Relaxed crystal structures

Li4SnS4 (Pnma), relaxed in r2SCAN:
{"group": "Pnma", "cell": {"a": 14.257, "b": 7.888, "c": 6.348}, "sites": [["Li", "4a", 0, 0, 0], ["Li", "4c", 0.0911, 0.25, 0.3733], ["Li", "8d", 0.1775, 0.504, 0.8221], ["Sn", "4c", 0.4083, 0.25, 0.8578], ["S", "4c", 0.0691, 0.25, 0.7651], ["S", "4c", 0.418, 0.25, 0.2344], ["S", "8d", 0.1604, 0.0003, 0.2135]]}

Sn2P2S6 (Pc), relaxed in r2SCAN:
{"group": "Pn", "cell": {"a": 9.866, "b": 7.578, "c": 6.602, "beta": 89.87}, "sites": [["Sn", "2a", 0.278, 0.1042, 0.959], ["Sn", "2a", 0.7956, 0.3621, 0.0164], ["P", "2a", 0.0489, 0.1434, 0.4008], ["P", "2a", 0.9194, 0.3627, 0.5201], ["S", "2a", 0.2393, 0.2309, 0.3631], ["S", "2a", 0.7343, 0.2512, 0.5575], ["S", "2a", 0.9503, 0.068, 0.1422], ["S", "2a", 0.0041, 0.4525, 0.7799], ["S", "2a", 0.0275, 0.9473, 0.6072], ["S", "2a", 0.9304, 0.5492, 0.299]]}

HfSnS3 (Pnma), relaxed in HSE06:
{"group": "Pnma", "cell": {"a": 9.503, "b": 3.706, "c": 14.343}, "sites": [["Sn", "4c", 0.5612, 0.25, 0.8331], ["Hf", "4c", 0.154, 0.25, 0.0506], ["S", "4c", 0.2603, 0.25, 0.2116], ["S", "4c", 0.181, 0.25, 0.4979], ["S", "4c", 0.0165, 0.25, 0.8965]]}

Hg2SnS4 (I-4), relaxed in r2SCAN:
{"group": "I-4", "cell": {"a": 5.633, "c": 11.397}, "sites": [["Sn", "2a", 0, 0, 0], ["Hg", "2b", 0, 0, 0.5], ["Hg", "2c", 0, 0.5, 0.25], ["S", "8g", 0.2619, 0.2128, 0.1312]]}

Na2SnS3 (C2/c), relaxed in r2SCAN:
{"group": "C2/c", "cell": {"a": 6.662, "b": 11.535, "c": 13.442, "beta": 99.59}, "sites": [["Na", "8f", 0.2375, 0.0792, 0], ["Na", "4d", 0.25, 0.25, 0.5], ["Na", "4e", 0, 0.0847, 0.25], ["Sn", "4e", 0, 0.4176, 0.25], ["Sn", "4e", 0, 0.7497, 0.25], ["S", "8f", 0.1449, 0.266, 0.1398], ["S", "8f", 0.0996, 0.5838, 0.1393], ["S", "8f", 0.1431, 0.9032, 0.1393]]}
